Relaxed structures: Pbam Ca2SnO4(010) on Fd-3m Si(111)

2 cells of Ca2SnO4(010) on 3 of Si(111), with [101] along [1-21]; the film is strained by +1.8% and +0.2% in the plane and −0.9% along its normal. The learned potential PET-MAD placed the film on the substrate, for up to three pairs of terminations. DFT then relaxed up to 6 Å on each side of the interface, with the rest of the substrate held and the rest of the film rigid, and the same atoms of each slab alone.

The interface (16 Ca, 3 H, 32 O, 48 Si and 8 Sn atoms), relaxed in r2SCAN+rVV10:
107
Lattice="0 6.6516 0 -5.7604 -3.3258 0 0 0 57.6" pbc="T T F"
H -3.829 0.006 6.985
H -5.749 3.332 6.985
H -1.909 3.332 6.985
Si -3.832 0.004 8.479
Si -5.752 3.33 8.479
Si -1.911 3.33 8.479
Si -5.753 1.111 9.235
Si -1.913 1.111 9.235
Si -3.833 4.437 9.235
Si -5.751 1.112 11.584
Si -1.911 1.112 11.584
Si -3.831 4.438 11.584
Si -5.751 -1.106 12.363
Si -3.831 2.22 12.363
Si -1.911 5.546 12.363
Si -1.92 -1.109 14.71
Si -3.84 2.217 14.71
Si 0 2.217 14.71
Si -3.84 0 15.494
Si 0 0 15.494
Si -1.92 3.326 15.494
Si -3.84 0 17.846
Si 0 0 17.846
Si -1.92 3.326 17.846
Si -3.84 -2.217 18.63
Si -1.92 1.109 18.63
Si 0 4.434 18.63
Si -3.84 -2.217 20.981
Si -1.92 1.109 20.981
Si 0 4.434 20.981
Si -1.92 -1.109 21.765
Si -3.84 2.217 21.765
Si 0 2.217 21.765
Si -1.92 -1.109 24.117
Si -3.84 2.217 24.117
Si 0 2.217 24.117
Si -3.84 0 24.901
Si 0 0 24.901
Si -1.92 3.326 24.901
Si -3.798 -0.003 27.259
Si -0.013 0.047 27.252
Si -1.941 3.273 27.258
Si -0.008 4.448 27.841
Si -3.823 4.431 28.054
Si -1.919 1.085 28.201
Si -0.045 4.457 30.111
Si -3.809 -2.193 30.417
Si -1.96 1.081 30.773
Si -5.707 -0.984 31.035
Si -4.055 2.244 31.145
Si -1.822 5.33 31.361
O -4.423 2.14 32.779
O -1.538 4.748 32.871
Sn -5.457 0.016 33.414
Sn -2.448 1.45 33.541
O -3.504 -0.175 34.098
O -0.494 1.544 34.181
Ca -5.227 3.073 35.096
Ca -2.365 4.758 35.116
O -2.955 2.481 35.201
O -0.097 4.157 35.202
O -4.407 -1.711 36.344
O -1.539 -0.036 36.329
Ca -3.827 0.576 36.471
Ca -0.92 2.249 36.468
O -4.809 2.306 37.715
O -1.92 3.974 37.723
Sn -4.019 4.266 38.188
Sn -1.139 5.929 38.188
O -3.228 -0.428 38.662
O -0.348 1.235 38.662
Ca -4.227 1.319 39.935
Ca -1.347 2.982 39.935
O -3.627 3.601 40.054
O -0.747 5.264 40.054
O -5.067 -0.555 41.118
O -2.187 1.108 41.118
Ca -5.669 -2.839 41.237
Ca -2.788 -1.176 41.237
O -4.669 2.067 42.511
O -1.789 3.73 42.511
Sn -5.459 0.111 42.984
Sn -2.579 1.774 42.984
O -3.369 -0.182 43.458
O -0.489 1.481 43.458
Ca -5.249 3.06 44.731
Ca -2.369 4.723 44.731
O -2.968 2.44 44.851
O -0.088 4.103 44.851
O -4.408 -1.718 45.914
O -1.528 -0.055 45.914
Ca -3.809 0.566 46.033
Ca -0.929 2.228 46.033
O -4.811 2.31 47.3
O -1.931 3.973 47.3
Sn -4.021 4.263 47.776
Sn -1.141 5.926 47.776
O -3.228 -0.434 48.211
O -0.347 1.229 48.211
Ca -4.246 1.327 49.517
Ca -1.365 2.99 49.517
O -3.658 3.632 49.675
O -0.777 5.294 49.675
Ca -2.931 -0.952 50.623
O -5.101 -0.521 50.619
Ca -0.051 0.711 50.623
O -2.22 1.142 50.619

The strained slab of Pbam Ca2SnO4(010) alone (16 Ca, 32 O and 8 Sn atoms), relaxed in r2SCAN+rVV10:
56
Lattice="0 6.6516 0 -5.7604 -3.3258 0 0 0 30.72" pbc="T T F"
O -4.545 1.887 6.522
O -1.665 3.55 6.521
Sn -5.427 0.089 7.106
Sn -2.547 1.752 7.106
O -3.349 -0.185 7.504
O -0.468 1.478 7.504
Ca -5.238 3.088 8.675
Ca -2.358 4.751 8.675
O -2.965 2.477 8.921
O -0.085 4.139 8.921
O -4.398 -1.694 9.91
O -1.518 -0.031 9.91
Ca -3.799 0.594 10.091
Ca -0.919 2.257 10.091
O -4.797 2.324 11.331
O -1.917 3.987 11.331
Sn -4.008 4.279 11.776
Sn -1.128 5.942 11.776
O -3.217 -0.415 12.251
O -0.337 1.248 12.251
Ca -4.216 1.332 13.523
Ca -1.336 2.994 13.523
O -3.616 3.614 13.643
O -0.736 5.277 13.643
O -5.056 -0.542 14.706
O -2.176 1.121 14.706
Ca -5.658 -2.826 14.826
Ca -2.777 -1.163 14.826
O -4.658 2.08 16.099
O -1.778 3.743 16.099
Sn -5.448 0.124 16.573
Sn -2.568 1.787 16.573
O -3.358 -0.169 17.047
O -0.478 1.494 17.047
Ca -5.238 3.073 18.319
Ca -2.358 4.735 18.319
O -2.957 2.453 18.439
O -0.077 4.115 18.439
O -4.397 -1.705 19.502
O -1.517 -0.042 19.502
Ca -3.798 0.578 19.622
Ca -0.918 2.241 19.622
O -4.8 2.323 20.889
O -1.92 3.986 20.889
Sn -4.01 4.276 21.364
Sn -1.13 5.939 21.364
O -3.216 -0.421 21.799
O -0.336 1.242 21.799
Ca -4.235 1.34 23.106
Ca -1.354 3.003 23.106
O -3.647 3.644 23.263
O -0.766 5.307 23.263
Ca -2.92 -0.939 24.212
O -5.09 -0.508 24.207
Ca -0.04 0.724 24.212
O -2.209 1.155 24.207

The interface (16 Ca, 3 H, 32 O, 48 Si and 8 Sn atoms), relaxed in r2SCAN+rVV10:
107
Lattice="0 6.6516 0 -5.7604 -3.3258 0 0 0 57.6" pbc="T T F"
H -3.829 0.006 6.761
H -5.749 3.332 6.761
H -1.909 3.332 6.761
Si -3.832 0.004 8.255
Si -5.752 3.33 8.255
Si -1.911 3.33 8.255
Si -5.753 1.111 9.011
Si -1.913 1.111 9.011
Si -3.833 4.437 9.011
Si -5.751 1.112 11.36
Si -1.911 1.112 11.36
Si -3.831 4.438 11.36
Si -5.751 -1.106 12.139
Si -3.831 2.22 12.139
Si -1.911 5.546 12.139
Si -1.92 -1.109 14.486
Si -3.84 2.217 14.486
Si 0 2.217 14.486
Si -3.84 0 15.27
Si 0 0 15.27
Si -1.92 3.326 15.27
Si -3.84 0 17.622
Si 0 0 17.622
Si -1.92 3.326 17.622
Si -3.84 -2.217 18.405
Si -1.92 1.109 18.405
Si 0 4.434 18.405
Si -3.84 -2.217 20.757
Si -1.92 1.109 20.757
Si 0 4.434 20.757
Si -1.92 -1.109 21.541
Si -3.84 2.217 21.541
Si 0 2.217 21.541
Si -1.92 -1.109 23.893
Si -3.84 2.217 23.893
Si 0 2.217 23.893
Si -3.84 0 24.677
Si 0 0 24.677
Si -1.92 3.326 24.677
Si -3.865 0.023 27.039
Si -5.743 3.295 27.042
Si -1.905 3.334 27.011
Si -3.818 -2.198 27.748
Si -1.899 1.105 27.731
Si -0.04 4.417 27.917
Si -1.999 1.135 30.044
Si -3.787 4.402 30.071
Si -0.104 4.418 30.335
Si -5.723 -1.334 30.925
Si -3.878 2.25 30.9
Si -2.073 -0.961 31.079
O -5.55 -1.673 32.611
O -2.409 -0.496 32.709
Ca -4.747 0.425 33.069
Ca -1.989 2 33.084
O -1.147 3.964 34.064
O -4.066 2.352 34.179
Ca -3.416 4.546 34.19
Ca -0.544 6.194 34.246
O -4.389 -0.355 35.373
O -1.553 1.283 35.381
Sn -3.633 1.609 36.027
Sn -0.738 3.248 35.97
O -5.725 1.866 36.438
O -2.809 3.546 36.431
Ca -3.799 -1.426 37.761
Ca -0.924 0.238 37.774
O -3.199 0.855 37.84
O -0.313 2.512 37.807
O -4.635 3.346 38.916
O -1.755 5.009 38.916
Ca -5.237 1.063 39.036
Ca -2.356 2.726 39.036
O -4.237 -0.683 40.309
O -1.357 0.98 40.309
Sn -5.027 -2.639 40.783
Sn -2.147 -0.977 40.783
O -2.937 3.719 41.257
O -0.056 5.382 41.257
Ca -4.817 0.309 42.529
Ca -1.936 1.972 42.529
O -5.416 -1.973 42.649
O -2.536 -0.311 42.649
O -3.976 2.183 43.712
O -1.096 3.846 43.712
Ca -3.377 4.467 43.832
Ca -0.496 6.13 43.832
O -4.375 -0.439 45.104
O -1.495 1.224 45.104
Sn -3.587 1.516 45.578
Sn -0.706 3.179 45.578
O -5.676 1.809 46.02
O -2.796 3.472 46.02
Ca -3.794 -1.448 47.254
Ca -0.914 0.215 47.254
O -3.195 0.838 47.443
O -0.315 2.501 47.443
O -4.628 3.32 48.428
O -1.748 4.983 48.428
Ca -5.237 1.048 48.684
Ca -2.356 2.711 48.684
O -4.247 -0.663 49.864
O -1.367 1 49.864
Sn -5.049 -2.605 50.243
Sn -2.168 -0.942 50.243
O -3.052 3.914 50.848
O -0.172 5.577 50.848

The strained slab of Pbam Ca2SnO4(010) alone (16 Ca, 32 O and 8 Sn atoms), relaxed in r2SCAN+rVV10:
56
Lattice="0 6.6516 0 -5.7604 -3.3258 0 0 0 30.72" pbc="T T F"
O -5.38 -2.014 6.514
O -2.5 -0.351 6.514
Ca -4.67 0.081 6.526
Ca -1.79 1.744 6.526
O -3.944 2.149 7.456
O -1.063 3.812 7.456
Ca -3.354 4.454 7.615
Ca -0.474 6.117 7.615
O -4.374 -0.432 8.919
O -1.493 1.23 8.919
Sn -3.582 1.523 9.362
Sn -0.702 3.185 9.362
O -5.671 1.815 9.823
O -2.791 3.478 9.824
Ca -3.795 -1.434 11.105
Ca -0.915 0.229 11.105
O -3.195 0.852 11.226
O -0.315 2.515 11.226
O -4.632 3.344 12.273
O -1.752 5.007 12.273
Ca -5.234 1.06 12.393
Ca -2.353 2.723 12.393
O -4.234 -0.685 13.666
O -1.354 0.978 13.666
Sn -5.024 -2.642 14.14
Sn -2.144 -0.979 14.14
O -2.934 3.717 14.614
O -0.053 5.38 14.614
Ca -4.814 0.307 15.886
Ca -1.934 1.97 15.886
O -5.413 -1.976 16.006
O -2.533 -0.313 16.006
O -3.973 2.181 17.069
O -1.093 3.844 17.069
Ca -3.374 4.465 17.189
Ca -0.493 6.127 17.189
O -4.372 -0.441 18.461
O -1.492 1.222 18.461
Sn -3.584 1.513 18.935
Sn -0.704 3.176 18.935
O -5.673 1.807 19.377
O -2.793 3.47 19.377
Ca -3.791 -1.451 20.611
Ca -0.911 0.212 20.611
O -3.192 0.835 20.8
O -0.312 2.498 20.8
O -4.625 3.317 21.785
O -1.745 4.98 21.785
Ca -5.234 1.046 22.041
Ca -2.353 2.708 22.041
O -4.244 -0.666 23.221
O -1.364 0.997 23.221
Sn -5.046 -2.607 23.6
Sn -2.166 -0.944 23.6
O -3.049 3.912 24.204
O -0.169 5.574 24.204

The interface (16 Ca, 3 H, 32 O, 48 Si and 8 Sn atoms), relaxed in r2SCAN+rVV10:
107
Lattice="0 6.6516 0 -5.7604 -3.3258 0 0 0 57.6" pbc="T T F"
H -3.829 0.006 6.61
H -5.749 3.332 6.61
H -1.909 3.332 6.61
Si -3.832 0.004 8.104
Si -5.752 3.33 8.104
Si -1.911 3.33 8.104
Si -5.753 1.111 8.86
Si -1.913 1.111 8.86
Si -3.833 4.437 8.86
Si -5.751 1.112 11.209
Si -1.911 1.112 11.209
Si -3.831 4.438 11.209
Si -5.751 -1.106 11.988
Si -3.831 2.22 11.988
Si -1.911 5.546 11.988
Si -1.92 -1.109 14.335
Si -3.84 2.217 14.335
Si 0 2.217 14.335
Si -3.84 0 15.119
Si 0 0 15.119
Si -1.92 3.326 15.119
Si -3.84 0 17.471
Si 0 0 17.471
Si -1.92 3.326 17.471
Si -3.84 -2.217 18.255
Si -1.92 1.109 18.255
Si 0 4.434 18.255
Si -3.84 -2.217 20.606
Si -1.92 1.109 20.606
Si 0 4.434 20.606
Si -1.92 -1.109 21.39
Si -3.84 2.217 21.39
Si 0 2.217 21.39
Si -1.92 -1.109 23.742
Si -3.84 2.217 23.742
Si 0 2.217 23.742
Si -3.84 0 24.526
Si 0 0 24.526
Si -1.92 3.326 24.526
Si -5.751 -3.309 26.884
Si -3.835 0.019 26.875
Si -1.937 3.311 26.888
Si -0.024 4.438 27.628
Si -3.835 -2.177 27.678
Si -1.91 1.088 27.715
Si -3.877 -2.128 30.035
Si -0.059 4.383 29.963
Si -1.881 1.095 30.096
Si -3.893 2.249 30.611
Si -0.014 2.238 31.003
Si -1.915 5.509 30.979
O -3.927 2.316 32.257
O -1.76 5.22 32.646
Ca -5.326 1.116 33.238
Ca -2.175 2.915 33.23
O -4.19 -0.32 34.478
O -1.524 1.216 34.473
Sn -5.077 -2.353 34.714
Sn -2.198 -0.695 34.835
O -2.803 3.99 35.168
O -0.194 5.503 35.183
O -5.422 -1.76 36.643
Ca -4.833 0.543 36.623
Ca -1.953 2.206 36.621
O -2.549 -0.088 36.757
O -4.008 2.441 37.754
O -1.124 4.094 37.769
Ca -3.406 -1.927 37.887
Ca -0.527 -0.266 37.883
O -4.407 -0.193 39.15
O -1.527 1.47 39.15
Sn -3.618 1.762 39.624
Sn -0.738 3.425 39.624
O -5.708 2.057 40.099
O -2.828 3.72 40.099
Ca -3.827 -1.186 41.371
Ca -0.947 0.477 41.371
O -3.227 1.097 41.491
O -0.347 2.76 41.491
O -4.667 3.592 42.554
O -1.787 5.255 42.554
Ca -5.269 1.309 42.674
Ca -2.388 2.972 42.674
O -4.269 -0.437 43.947
O -1.388 1.226 43.947
Sn -5.059 -2.393 44.421
Sn -2.178 -0.731 44.421
O -2.968 3.965 44.895
O -0.088 5.628 44.895
Ca -4.849 0.555 46.167
Ca -1.968 2.218 46.167
O -5.452 -1.72 46.271
O -2.572 -0.057 46.271
Ca -3.401 -1.944 47.414
Ca -0.521 -0.281 47.414
O -4.015 2.442 47.358
O -1.135 4.105 47.358
O -4.425 -0.172 48.644
O -1.545 1.491 48.644
Sn -3.624 1.764 49.231
Sn -0.744 3.427 49.231
O -5.727 2.087 49.663
O -2.846 3.75 49.663
Ca -3.871 -1.135 50.707
Ca -0.991 0.527 50.707
O -3.099 0.85 50.948
O -0.219 2.513 50.948

The strained slab of Pbam Ca2SnO4(010) alone (16 Ca, 32 O and 8 Sn atoms), relaxed in r2SCAN+rVV10:
56
Lattice="0 6.6516 0 -5.7604 -3.3258 0 0 0 32" pbc="T T F"
O -4.551 3.379 7.065
O -1.671 5.042 7.065
Ca -5.325 1.394 7.313
Ca -2.445 3.057 7.314
O -4.3 -0.38 8.348
O -1.419 1.282 8.348
Sn -5.078 -2.358 8.778
Sn -2.198 -0.695 8.778
O -2.998 4.017 9.368
O -0.118 5.68 9.368
Ca -4.859 0.587 10.613
Ca -1.978 2.249 10.613
O -5.47 -1.68 10.651
O -2.59 -0.018 10.651
Ca -3.422 -1.901 11.837
Ca -0.542 -0.239 11.837
O -4.025 2.469 11.753
O -1.145 4.132 11.753
O -4.423 -0.165 13.131
O -1.543 1.498 13.131
Sn -3.635 1.79 13.605
Sn -0.754 3.453 13.605
O -5.724 2.085 14.08
O -2.844 3.748 14.08
Ca -3.843 -1.157 15.352
Ca -0.963 0.506 15.352
O -3.243 1.125 15.472
O -0.363 2.788 15.472
O -4.683 3.621 16.535
O -1.803 5.284 16.535
Ca -5.285 1.337 16.655
Ca -2.405 3 16.655
O -4.285 -0.408 17.928
O -1.405 1.255 17.928
Sn -5.075 -2.365 18.402
Sn -2.195 -0.702 18.402
O -2.985 3.994 18.876
O -0.104 5.657 18.876
Ca -4.865 0.584 20.148
Ca -1.985 2.247 20.148
O -5.468 -1.692 20.252
O -2.588 -0.029 20.252
O -4.031 2.47 21.339
O -1.151 4.133 21.339
Ca -3.418 -1.915 21.395
Ca -0.537 -0.253 21.395
O -4.441 -0.144 22.625
O -1.561 1.519 22.625
Sn -3.64 1.793 23.212
Sn -0.76 3.455 23.212
O -5.743 2.115 23.644
O -2.863 3.778 23.644
Ca -3.888 -1.107 24.688
Ca -1.007 0.556 24.688
O -3.115 0.879 24.929
O -0.235 2.542 24.929
